Relaxed point defects in SnMgIn14O24 (P-1)

Each is one defect in a periodic cell, named by the atoms that it adds and removes. Nearby atoms may have rearranged, and its site needn't be the most stable one. Unless it was free, the lattice is the bulk crystal's, which may come from another functional.

Sn in place of one Mg atom (In28MgO48Sn3, charge +2), loosely relaxed in r2SCAN:
80
Lattice="5.8296 -4.1115 7.163 5.8361 8.2593 0.0152 -5.8217 4.1334 7.1692" pbc="T T T"
O 1.956 2.818 1.687
In 4.187 2.832 1.815
In 7.078 6.949 1.814
O 3.876 4.909 1.885
In 1.676 5.057 2
O 4.976 7.523 1.981
O 2.003 0.09 3.25
O -0.606 1.866 3.303
O 2.22 6.51 3.534
Sn 1.461 2.071 3.584
In 4.379 6.199 3.593
O 6.538 5.891 3.651
In 4.169 0.129 3.844
O 3.529 2.275 3.866
O 0.918 4.052 3.919
O 6.718 3.397 5.226
O 3.781 4.877 5.205
In 7.082 7.343 5.185
O -2.003 3.433 5.27
O 4.882 7.491 5.3
In 4.549 -2.824 5.4
O 5.404 0.91 5.449
In -1.266 1.309 5.354
In 7.487 1.369 5.424
In 1.68 5.451 5.371
O 3.328 -0.986 5.522
O 0.965 1.322 5.482
O 0.423 7.268 5.529
O 2.489 9.207 5.467
In 4.629 2.977 5.64
In 1.636 11.212 5.63
O 0.592 4.282 6.835
O 9.383 4.292 6.852
In 4.608 5.998 6.941
O -1.935 6.155 6.912
O 6.778 6.213 6.925
O 3.346 1.916 7.103
O 0.439 10.193 7.142
O 5.406 -1.888 7.23
In 4.376 0.014 7.166
Sn -1.45 4.139 7.169
Mg 7.294 4.144 7.175
O 2.497 6.341 7.212
In 1.467 8.267 7.177
O -0.965 2.12 7.427
O 7.809 2.076 7.424
In 1.288 2.21 7.411
In 9.979 2.29 7.406
O -3.492 3.992 7.504
O 5.204 3.997 7.496
In 1.3 5.322 8.724
In 9.958 5.311 8.708
O 5.424 1.015 8.811
O 2.513 9.265 8.825
O 3.348 -0.881 8.883
In 4.202 2.853 8.932
In 7.1 6.92 8.925
O 4.837 6.964 8.867
O 0.446 7.326 8.887
O 0.925 0.782 9.035
O 2.043 3.388 9.106
O -0.898 4.841 9.069
O 7.87 4.891 9.122
In 4.586 9.152 9.221
O 4.932 4.231 10.422
In 4.582 -0.099 10.489
O 2.334 5.976 10.48
In 1.66 8.138 10.55
O -0.694 2.39 10.7
O 3.625 1.773 10.803
In 1.465 2.081 10.751
Sn 4.383 6.211 10.758
In 7.105 4.284 10.967
O 6.432 6.446 11.037
O 3.833 8.191 11.095
In 4.18 3.269 12.298
O 0.886 0.775 12.396
O 2.005 3.381 12.467
O 3.929 5.458 12.65
In 1.643 1.953 14.091

Sn in place of one In atom (In27Mg2O48Sn3, charge +1), relaxed in r2SCAN:
80
Lattice="5.8296 -4.1115 7.163 5.8361 8.2593 0.0152 -5.8217 4.1334 7.1692" pbc="T T T"
O 1.954 2.835 1.702
O 3.904 4.916 1.99
In 1.664 5.028 2.013
O 4.917 7.485 2.045
O 1.992 0.069 3.261
O -0.587 1.851 3.276
Sn 1.46 2.069 3.584
O 6.445 5.873 3.634
Sn 4.379 6.198 3.592
O 2.312 6.525 3.551
In 4.192 0.127 3.815
O 3.507 2.288 3.893
O 0.928 4.07 3.908
O 3.839 4.913 5.139
O -2.03 3.404 5.215
O 6.728 3.398 5.229
In 7.093 7.369 5.172
O 4.852 7.482 5.194
In 4.575 -2.829 5.397
In -1.27 1.374 5.391
In 7.486 1.353 5.404
In 1.65 5.426 5.411
O 3.334 -0.996 5.513
O 5.401 0.915 5.461
O 0.967 1.304 5.467
O 0.447 7.262 5.497
O 2.486 9.184 5.485
In -4.134 2.985 5.64
In 4.622 2.96 5.642
O 0.644 4.27 6.84
O 9.4 4.283 6.869
In -4.13 6.022 6.93
O -1.947 6.224 6.924
O 6.763 6.236 6.908
In 4.61 6.017 6.952
O 3.324 1.919 7.101
O 0.409 10.18 7.147
O 5.427 -1.891 7.23
In 4.376 0.014 7.166
Mg -1.45 4.136 7.169
Mg 7.293 4.143 7.174
O 2.526 6.351 7.207
In 1.468 8.266 7.177
O -0.954 2.049 7.415
O 7.823 2.052 7.441
In 1.229 2.25 7.408
In 9.976 2.269 7.395
O -3.545 4.002 7.499
O 5.187 4.003 7.478
In 1.233 5.288 8.698
In 9.964 5.327 8.705
O 5.416 1.024 8.82
O 3.35 -0.887 8.871
In 4.175 2.857 8.935
In -1.63 6.898 8.948
In 7.101 6.935 8.945
O 4.848 6.969 8.871
O 0.449 7.348 8.869
O 2.489 9.27 8.857
In 1.285 11.106 8.943
O 0.95 0.777 9.052
O 2.052 3.385 9.126
O -0.871 4.868 9.124
O 7.859 4.889 9.118
In -1.246 0.922 9.176
O 4.939 4.232 10.421
In 4.558 -0.1 10.519
O 2.33 5.971 10.458
In 1.657 8.116 10.531
O -0.698 2.373 10.704
O 3.627 1.788 10.797
In 1.465 2.08 10.751
Sn 4.383 6.21 10.758
In 7.107 4.305 10.986
O 6.435 6.449 11.059
O 3.826 8.189 11.095
In 4.175 3.239 12.325
O 0.876 0.776 12.376
O 1.979 3.385 12.45
O 3.917 5.451 12.645

In in place of one O atom (In29Mg2O47Sn2, charge +1), loosely relaxed in r2SCAN:
80
Lattice="5.8296 -4.1115 7.163 5.8361 8.2593 0.0152 -5.8217 4.1334 7.1692" pbc="T T T"
O 2.038 2.887 1.524
O 3.872 4.844 2.015
In 1.603 5.031 1.986
O 5.001 7.521 1.967
O 2.072 0.025 3.293
O -0.583 1.816 3.314
In 4.358 6.378 3.62
O 2.228 6.502 3.556
Sn 1.415 2.061 3.668
In 3.815 3.357 3.728
O 6.486 5.88 3.669
In 4.204 0.07 3.769
O 0.74 4.215 3.862
O -2.074 3.34 5.194
In 7.097 7.315 5.202
O 3.727 4.815 5.257
In 4.55 -2.851 5.393
O 5.407 0.882 5.424
In -1.287 1.332 5.436
O 6.925 3.415 5.364
In 1.555 5.45 5.411
O 4.851 7.466 5.357
O 3.352 -1.01 5.515
O 0.397 7.293 5.532
O 2.477 9.154 5.455
O 0.901 1.183 5.573
In 1.673 11.213 5.658
In 4.955 2.909 6.017
O -1.959 6.011 6.632
O 0.608 4.244 6.845
O 9.43 4.28 6.884
In 4.611 6.022 6.983
O 6.793 6.199 6.953
O 3.343 1.941 7.1
Mg -1.487 4.029 7.11
O 0.42 10.148 7.143
O 5.41 -1.893 7.221
In 4.341 -0.019 7.157
O 2.527 6.319 7.205
In 1.536 8.268 7.155
Mg 7.414 4.19 7.253
O -0.994 2.053 7.447
In 1.213 2.232 7.404
In 10.004 2.276 7.419
O 7.851 2.049 7.456
O -3.563 3.978 7.49
O 5.293 4.062 7.679
In -1.528 6.865 8.405
In 4.175 -2.935 8.701
O 5.367 1.041 8.734
In 1.243 5.27 8.687
O 0.481 7.327 8.758
O 3.349 -0.902 8.876
O 4.84 6.964 8.889
O 2.483 9.237 8.865
O 0.943 0.76 9.042
In 4.132 2.841 8.975
In 7.105 6.918 8.964
In 1.307 11.085 8.966
O 2.023 3.373 9.125
O -0.925 4.889 9.082
O 7.918 4.89 9.159
In 4.571 9.154 9.19
O 4.905 4.24 10.425
In 4.511 -0.111 10.513
O 2.301 5.978 10.46
In 1.591 8.113 10.55
In 1.433 2.048 10.74
O -0.704 2.348 10.689
O 3.574 1.762 10.758
Sn 4.366 6.228 10.769
In 7.09 4.279 10.979
O 6.42 6.429 11.055
O 3.804 8.185 11.097
In 4.156 3.245 12.221
O 0.842 0.746 12.357
O 1.972 3.372 12.418
In 1.719 5.458 12.579
O 3.928 5.445 12.655
In 1.651 1.867 14.051

In in place of one O atom (In29Mg2O47Sn2, charge +3), loosely relaxed in r2SCAN:
80
Lattice="5.8296 -4.1115 7.163 5.8361 8.2593 0.0152 -5.8217 4.1334 7.1692" pbc="T T T"
O 1.988 2.818 1.669
In 6.882 7.009 1.777
O 3.895 4.908 1.892
In 1.704 5.042 1.999
O 4.868 7.52 1.992
O 2.158 0.048 3.15
O -0.543 1.823 3.254
Sn 1.513 2.046 3.531
O 2.213 6.499 3.546
O 6.53 5.924 3.62
In 4.357 6.195 3.612
In 1.309 8.404 3.819
O 3.579 2.299 3.863
O 0.947 4.014 3.924
In 4.278 0.239 3.961
O -1.992 3.413 5.144
O 6.747 3.437 5.21
O 3.774 4.891 5.222
In 7.129 7.327 5.162
In -1.231 1.338 5.334
O 4.91 7.502 5.303
O 1.026 1.289 5.435
In 7.524 1.405 5.42
In 1.68 5.463 5.366
O 3.385 -0.971 5.517
O 5.461 0.964 5.518
O 0.437 7.32 5.527
O 2.527 9.218 5.491
In -4.133 2.993 5.635
In 4.661 3.017 5.645
In -0.794 4.517 6.555
O 9.4 4.298 6.815
In -4.12 6.033 6.9
In 4.632 5.998 6.919
O 6.812 6.214 6.909
O -1.943 6.303 6.866
O 3.386 1.898 7.095
O 0.409 10.191 7.124
O 5.458 -1.901 7.2
In 4.445 0.001 7.18
Mg 7.317 4.146 7.167
O 2.485 6.323 7.233
In 1.493 8.311 7.173
In 1.338 2.055 7.412
O 7.81 2.086 7.427
O -0.84 2.191 7.425
In 9.954 2.282 7.397
O -3.525 3.973 7.518
O 5.231 4.007 7.489
Mg -2.075 3.232 8.675
In 9.979 5.322 8.665
O 3.379 -0.897 8.841
O 5.458 1.023 8.808
In 1.322 5.376 8.788
O 2.647 9.494 8.804
In 4.229 2.862 8.913
O 4.871 6.888 8.859
In 7.151 6.855 8.929
In -1.6 6.965 8.935
O 0.513 7.401 8.906
O 1.995 3.402 8.973
O -0.854 4.858 9.031
O 0.985 0.716 9.053
O 7.898 4.863 9.119
In 4.685 8.979 9.175
In 4.598 -0.109 10.424
O 4.951 4.241 10.401
O -0.787 2.455 10.501
O 2.371 6.006 10.488
In 1.711 8.208 10.555
O 3.617 1.799 10.746
In 1.456 2.122 10.712
Sn 4.424 6.2 10.779
O 6.468 6.452 11.05
O 3.877 8.194 11.058
In 4.171 3.322 12.247
O 0.881 0.805 12.33
O 1.973 3.41 12.391
In -1.248 1.321 12.54
O 3.933 5.474 12.644

In in place of one O atom (In29Mg2O47Sn2, charge +5), loosely relaxed in r2SCAN:
80
Lattice="5.8296 -4.1115 7.163 5.8361 8.2593 0.0152 -5.8217 4.1334 7.1692" pbc="T T T"
In 6.916 6.988 1.726
O 1.963 2.886 1.77
O 3.924 4.921 1.813
In 1.756 5.09 1.839
O 4.916 7.551 1.979
O 2.266 -0.028 3.066
O -0.441 1.928 3.258
Sn 1.575 1.863 3.51
O 2.181 6.416 3.453
O 6.554 5.928 3.574
In 4.383 6.181 3.562
O 3.587 2.265 3.848
In 4.347 0.222 3.984
O -2.211 3.277 5.006
O 0.346 4.124 5.125
O 6.742 3.444 5.17
O 3.784 4.878 5.168
In 7.151 7.245 5.163
In -1.248 1.304 5.294
In 1.752 5.582 5.338
O 4.909 7.471 5.272
O 1.066 1.18 5.393
O 3.411 -0.982 5.506
O 5.483 0.965 5.539
O 0.425 7.303 5.521
O 2.508 9.124 5.465
In 4.679 3.012 5.642
In 1.61 11.208 5.593
In -1.251 4.373 6.529
O 9.415 4.321 6.802
O -1.967 6.317 6.846
In 4.633 5.967 6.898
O 6.815 6.18 6.905
O 3.411 1.871 7.099
Mg 7.329 4.154 7.137
O 0.426 10.199 7.101
O 5.477 -1.895 7.208
In 4.457 -0.01 7.199
O 2.446 6.246 7.229
In 1.49 8.292 7.157
In 1.349 2.031 7.345
O 7.834 2.135 7.339
O -0.819 2.287 7.338
In 9.983 2.326 7.337
O -3.417 3.98 7.456
O 5.236 3.986 7.474
In 4.159 -2.925 8.641
O 3.392 -0.904 8.846
Mg -2.049 3.185 8.784
In 1.318 5.365 8.816
O 4.857 6.868 8.817
O 2.681 9.487 8.761
O 5.515 0.977 8.904
In 4.226 2.856 8.902
O 1.974 3.394 8.902
O -0.822 4.858 8.897
In 7.163 6.839 8.91
In -1.572 6.974 8.914
O 0.529 7.404 8.896
O 0.967 0.708 8.996
O 7.929 4.845 9.111
In 4.693 8.944 9.139
O -0.793 2.47 10.437
O 4.953 4.226 10.376
In 4.566 -0.093 10.468
O 2.379 6.005 10.477
In 1.735 8.212 10.536
O 3.588 1.803 10.728
In 1.444 2.113 10.67
Sn 4.424 6.189 10.742
In 7.125 4.264 10.941
O 6.454 6.428 10.995
O 3.893 8.191 11.027
In 4.172 3.326 12.216
O 0.862 0.811 12.311
O 1.966 3.412 12.36
In -1.246 1.315 12.517
In 1.719 5.547 12.538
O 3.955 5.471 12.615
In 1.686 1.949 14.036

In in place of one O atom (In29Mg2O47Sn2, charge -1), loosely relaxed in r2SCAN:
80
Lattice="5.8296 -4.1115 7.163 5.8361 8.2593 0.0152 -5.8217 4.1334 7.1692" pbc="T T T"
O 1.943 2.799 1.662
In 7.007 6.943 1.804
O 3.865 4.876 1.89
In 1.682 5.007 2.009
O 4.928 7.494 1.977
O 2.104 0.002 3.172
O -0.65 1.788 3.287
Sn 1.458 1.94 3.508
O 2.226 6.597 3.455
In 4.384 6.169 3.575
O 6.501 5.87 3.659
In 4.231 0.112 3.823
O 3.526 2.25 3.847
O 0.905 3.899 3.861
O 6.701 3.399 5.245
O 3.772 4.906 5.221
In 7.113 7.262 5.157
O -1.812 3.467 5.307
O 4.831 7.431 5.311
O 5.429 0.903 5.432
O 0.986 1.099 5.386
In -1.246 1.264 5.427
In 7.493 1.365 5.425
In 1.819 5.896 5.384
O 2.51 9.273 5.445
O 3.365 -1.026 5.503
O 0.431 7.607 5.546
In -4.162 2.997 5.631
In 4.591 2.968 5.622
In 0.236 4.021 5.958
O 9.371 4.268 6.827
O -1.957 6.107 6.93
O 6.799 6.178 6.913
In 4.641 5.988 6.961
In 4.434 -0.024 7.133
O 3.426 1.847 7.125
O 0.392 10.209 7.119
O 5.422 -1.928 7.216
Mg 7.29 4.124 7.166
In 1.469 8.373 7.242
O 2.569 6.466 7.332
In 1.343 2.095 7.407
O 7.787 2.071 7.438
In 9.952 2.259 7.397
O -1.187 2.03 7.464
O -3.743 4.02 7.497
O 5.214 3.986 7.483
Mg -1.844 3.994 7.584
In 9.953 5.282 8.677
O 3.342 -0.905 8.823
O 5.445 0.982 8.815
In 1.295 5.346 8.751
In 4.24 2.838 8.932
In -1.628 6.904 8.925
In 7.102 6.93 8.904
O 4.867 6.961 8.875
O 0.443 7.353 8.905
O 2.457 9.288 8.901
O 0.958 0.776 9.03
O 2.117 3.445 9.103
O -0.798 4.823 9.081
O 7.852 4.904 9.076
In 4.569 9.149 9.21
In 4.525 -0.153 10.421
O 4.932 4.234 10.409
O 2.327 5.991 10.494
In 1.648 8.132 10.574
In 1.482 2.121 10.721
O -0.669 2.364 10.683
O 3.635 1.758 10.779
Sn 4.381 6.201 10.769
In 7.095 4.398 10.935
O 6.441 6.499 11.031
O 3.83 8.18 11.089
O 0.906 0.786 12.323
In 4.205 3.204 12.347
O 2.014 3.387 12.435
In -1.245 1.281 12.551
O 3.906 5.445 12.647
In 1.675 1.946 14.053

In in place of one O atom (In29Mg2O47Sn2, charge -3), loosely relaxed in r2SCAN:
80
Lattice="5.8296 -4.1115 7.163 5.8361 8.2593 0.0152 -5.8217 4.1334 7.1692" pbc="T T T"
O 1.706 2.675 1.674
In 7.121 7.006 1.808
In 1.692 5.032 1.905
In 4.624 4.569 1.986
O 5.089 7.707 1.972
O 2.036 0.132 3.25
O -0.655 1.871 3.354
In -1.264 4.037 3.385
O 2.209 6.494 3.513
Sn 1.398 2.06 3.624
In 4.44 6.39 3.727
O 6.816 6.018 3.76
In 4.17 0.116 3.874
O 0.907 4.058 3.894
O 3.401 2.175 4.047
O -2.072 3.379 5.205
O 6.687 3.446 5.195
In 1.3 -0.846 5.253
O 3.739 4.904 5.312
In 4.525 -2.822 5.378
In -1.282 1.371 5.405
In 7.466 1.4 5.388
In 1.647 5.433 5.376
O 4.902 7.537 5.409
O 2.496 9.153 5.385
O 5.406 0.938 5.455
O 0.961 1.306 5.515
O 0.42 7.282 5.519
O 3.358 -0.959 5.58
In -4.155 2.957 5.633
In 4.6 3.012 5.609
O -2.032 5.956 6.71
O 0.627 4.279 6.815
O 9.315 4.342 6.828
In 4.599 5.993 6.991
O 6.782 6.225 6.968
O 3.335 1.933 7.126
Mg -1.45 4.022 7.071
In 1.568 8.299 7.12
O 0.451 10.189 7.105
O 5.375 -1.879 7.17
In 4.407 0.057 7.183
Mg 7.25 4.178 7.159
O 2.525 6.357 7.216
O -0.935 2.056 7.401
O 7.64 2.171 7.364
In 1.249 2.286 7.41
In 9.905 2.38 7.364
O -3.531 3.981 7.499
O 5.212 4.003 7.514
In 4.131 -2.883 8.688
In 1.229 5.325 8.666
O 5.416 1.022 8.838
In -1.937 6.359 8.819
O 0.634 7.403 8.794
O 2.549 9.325 8.797
O 3.354 -0.852 8.885
In 4.191 2.857 8.938
O 4.844 6.997 8.873
In 7.109 6.944 8.967
O 0.954 0.801 9.055
O 2.06 3.421 9.122
O -0.847 4.618 9.095
O 7.874 4.905 9.113
In -1.238 0.949 9.169
O 4.917 4.234 10.418
O 2.299 5.979 10.455
In 1.67 8.195 10.535
In 1.465 2.109 10.747
O -0.703 2.373 10.733
Sn 4.358 6.213 10.736
O 3.612 1.807 10.799
In 7.076 4.258 10.936
O 6.421 6.438 11.039
O 3.823 8.194 11.08
O 0.829 0.742 12.332
In 4.161 3.264 12.369
O 1.955 3.406 12.453
O 3.893 5.496 12.608
In 1.616 1.849 14.02

In in place of one O atom (In29Mg2O47Sn2, charge +4, atomic moments summing to 0.7 μB), relaxed in r2SCAN:
80
Lattice="5.8296 -4.1115 7.163 5.8361 8.2593 0.0152 -5.8217 4.1334 7.1692" pbc="T T T"
O 1.974 2.836 1.685
In 6.905 7.019 1.75
O 3.903 4.915 1.874
In 1.709 5.052 1.976
O 4.894 7.524 1.969
O 2.181 0.037 3.116
O -0.531 1.821 3.241
Sn 1.514 2.039 3.537
O 2.225 6.497 3.505
O 6.548 5.925 3.59
In 4.376 6.194 3.586
O 3.583 2.291 3.852
In 4.285 0.245 3.974
O 0.914 4.003 4.019
O -2.043 3.363 5.072
In 7.133 7.303 5.15
O 6.749 3.433 5.198
O 3.786 4.882 5.189
In -1.237 1.31 5.302
In 1.702 5.483 5.314
O 4.905 7.483 5.292
O 1.025 1.257 5.422
In 7.529 1.402 5.412
O 3.388 -0.979 5.505
O 5.468 0.961 5.519
O 0.429 7.264 5.512
O 2.513 9.184 5.48
In -4.161 2.971 5.603
In 4.669 3.012 5.637
In -1.169 4.438 6.651
O 9.4 4.293 6.802
In 4.625 5.971 6.897
O 6.807 6.199 6.893
O -1.965 6.364 6.869
O 3.388 1.886 7.082
O 0.432 10.205 7.114
O 5.452 -1.905 7.193
In 4.444 -0.006 7.174
Mg 7.319 4.137 7.153
O 2.433 6.242 7.206
In 1.482 8.288 7.157
In 1.343 2.015 7.398
O 7.817 2.084 7.408
O -0.823 2.25 7.389
In 9.961 2.286 7.378
O -3.386 3.973 7.471
O 5.23 3.992 7.478
In 9.977 5.316 8.654
O 3.375 -0.903 8.828
O 5.468 1.013 8.809
Mg -2.063 3.145 8.802
In 1.309 5.361 8.809
O 4.85 6.855 8.833
O 2.672 9.487 8.783
In 4.224 2.852 8.899
O 1.975 3.387 8.943
In 7.151 6.834 8.906
In -1.596 6.982 8.946
O 0.522 7.4 8.897
O 0.967 0.697 9.038
O -0.854 4.855 8.979
O 7.902 4.851 9.102
In 4.687 8.931 9.16
In 4.599 -0.114 10.405
O 4.954 4.225 10.388
O -0.813 2.457 10.464
O 2.37 5.996 10.487
In 1.718 8.204 10.55
O 3.602 1.787 10.731
In 1.444 2.113 10.696
Sn 4.42 6.182 10.766
In 7.134 4.278 10.956
O 6.463 6.437 11.023
O 3.885 8.179 11.044
In 4.165 3.314 12.217
O 0.877 0.801 12.332
O 1.962 3.405 12.367
In -1.257 1.311 12.529
O 3.947 5.459 12.635
In 1.684 1.955 14.056

In in place of one Mg atom (In29MgO48Sn2, charge +1), loosely relaxed in r2SCAN:
80
Lattice="5.8296 -4.1115 7.163 5.8361 8.2593 0.0152 -5.8217 4.1334 7.1692" pbc="T T T"
O 1.94 2.829 1.702
In 4.195 2.825 1.811
In 7.079 6.961 1.799
O 3.872 4.909 1.895
In 1.672 5.047 2.007
O 4.967 7.517 1.975
O 2.017 0.089 3.247
O -0.595 1.848 3.287
O 2.218 6.502 3.539
Sn 1.461 2.07 3.585
O 6.541 5.899 3.646
In 4.379 6.199 3.592
In 4.181 0.139 3.836
O 3.517 2.294 3.883
O 0.904 4.052 3.922
O -2.056 3.377 5.201
O 6.717 3.403 5.223
O 3.791 4.883 5.209
In 7.087 7.353 5.177
O 4.887 7.492 5.289
In 4.554 -2.822 5.39
In -1.273 1.316 5.36
In 7.482 1.373 5.414
In 1.68 5.439 5.387
O 3.333 -0.985 5.518
O 5.399 0.921 5.461
O 0.982 1.311 5.467
O 0.422 7.254 5.527
O 2.475 9.181 5.469
In 4.622 2.98 5.648
In 1.646 11.22 5.638
O 0.683 4.261 6.849
O 9.383 4.29 6.846
In 4.614 6.008 6.938
O -1.969 6.244 6.938
O 6.785 6.215 6.922
O 3.343 1.914 7.111
O 0.42 10.172 7.133
O 5.408 -1.885 7.221
In 4.376 0.015 7.167
In -1.45 4.137 7.17
Mg 7.294 4.144 7.174
O 2.517 6.362 7.221
In 1.467 8.267 7.178
O -0.931 2.029 7.402
O 7.803 2.073 7.426
In 1.275 2.214 7.407
In 9.974 2.279 7.409
O -3.584 4.013 7.489
O 5.206 3.999 7.503
In 1.29 5.314 8.716
In 9.965 5.309 8.7
O 5.419 1.015 8.816
O 2.514 9.279 8.827
O 3.352 -0.891 8.872
In 4.197 2.851 8.941
In 7.106 6.916 8.934
O 4.848 6.959 8.87
O 0.461 7.352 8.886
O 0.949 0.771 9.052
O 2.059 3.381 9.126
O -0.844 4.897 9.138
O 7.871 4.885 9.125
In -1.242 0.897 9.186
O 4.931 4.23 10.431
In 4.569 -0.109 10.497
O 2.336 5.982 10.472
In 1.662 8.145 10.541
O -0.703 2.387 10.688
O 3.633 1.776 10.814
In 1.464 2.081 10.751
Sn 4.383 6.212 10.758
In 7.104 4.278 10.977
O 6.429 6.44 11.045
O 3.834 8.192 11.086
In 4.172 3.266 12.318
O 0.87 0.782 12.377
O 1.981 3.392 12.449
O 3.918 5.464 12.647
In 1.656 1.949 14.094

In in place of one Sn atom (In29Mg2O48Sn, charge -1), loosely relaxed in r2SCAN:
80
Lattice="5.8296 -4.1115 7.163 5.8361 8.2593 0.0152 -5.8217 4.1334 7.1692" pbc="T T T"
O 1.965 2.884 1.634
O 3.891 4.909 1.893
In 1.669 5.026 2.017
O 4.984 7.514 1.972
O 2.058 0.007 3.277
O -0.69 1.839 3.314
In -1.257 3.987 3.364
O 2.234 6.524 3.533
In 1.461 2.069 3.586
In 4.381 6.198 3.593
O 6.527 5.873 3.653
In 4.181 0.148 3.807
In 1.288 8.402 3.822
O 3.613 2.298 3.857
O 0.866 4.131 3.894
O -2.04 3.412 5.238
O 6.728 3.394 5.231
O 3.776 4.882 5.213
In 7.09 7.369 5.169
O 4.868 7.488 5.293
In 4.567 -2.819 5.404
In -1.249 1.359 5.399
In 7.487 1.36 5.421
In 1.647 5.423 5.386
O 3.348 -0.997 5.536
O 5.414 0.902 5.475
O 0.96 1.253 5.536
O 0.435 7.279 5.519
O 2.49 9.182 5.481
In 4.614 2.97 5.628
In -4.125 2.979 5.652
O 0.647 4.267 6.836
O 9.386 4.286 6.855
In -4.126 6.022 6.946
In 4.605 6.013 6.925
O -1.932 6.196 6.902
O 6.783 6.207 6.915
O 3.329 1.924 7.102
O 0.429 10.172 7.131
O 5.424 -1.899 7.231
In 4.376 0.012 7.167
Mg -1.449 4.135 7.17
Mg 7.295 4.142 7.174
O 2.511 6.357 7.224
In 1.469 8.264 7.178
O -0.967 2.074 7.439
O 7.807 2.077 7.435
In 1.227 2.246 7.394
In 9.986 2.271 7.423
O -3.545 4.002 7.505
O 5.204 3.999 7.494
In 1.227 5.292 8.688
In 9.976 5.315 8.721
O 5.405 1.023 8.797
O 2.504 9.25 8.836
O 3.338 -0.877 8.86
In 4.186 2.845 8.929
In -1.648 6.912 8.941
In 7.102 6.924 8.928
O 4.848 6.959 8.869
O 0.448 7.348 8.876
In 1.291 11.106 8.97
O 0.945 0.773 9.06
O 2.055 3.383 9.123
O -0.858 4.858 9.102
O 7.862 4.891 9.118
In -1.247 0.925 9.177
O 4.932 4.229 10.426
O 2.332 5.973 10.461
In 1.65 8.128 10.533
O -0.693 2.38 10.711
O 3.624 1.778 10.792
In 1.465 2.079 10.752
Sn 4.384 6.208 10.759
O 6.437 6.445 11.057
O 3.836 8.187 11.092
In 4.179 3.233 12.327
O 0.877 0.775 12.378
O 1.987 3.386 12.443
O 3.92 5.459 12.649
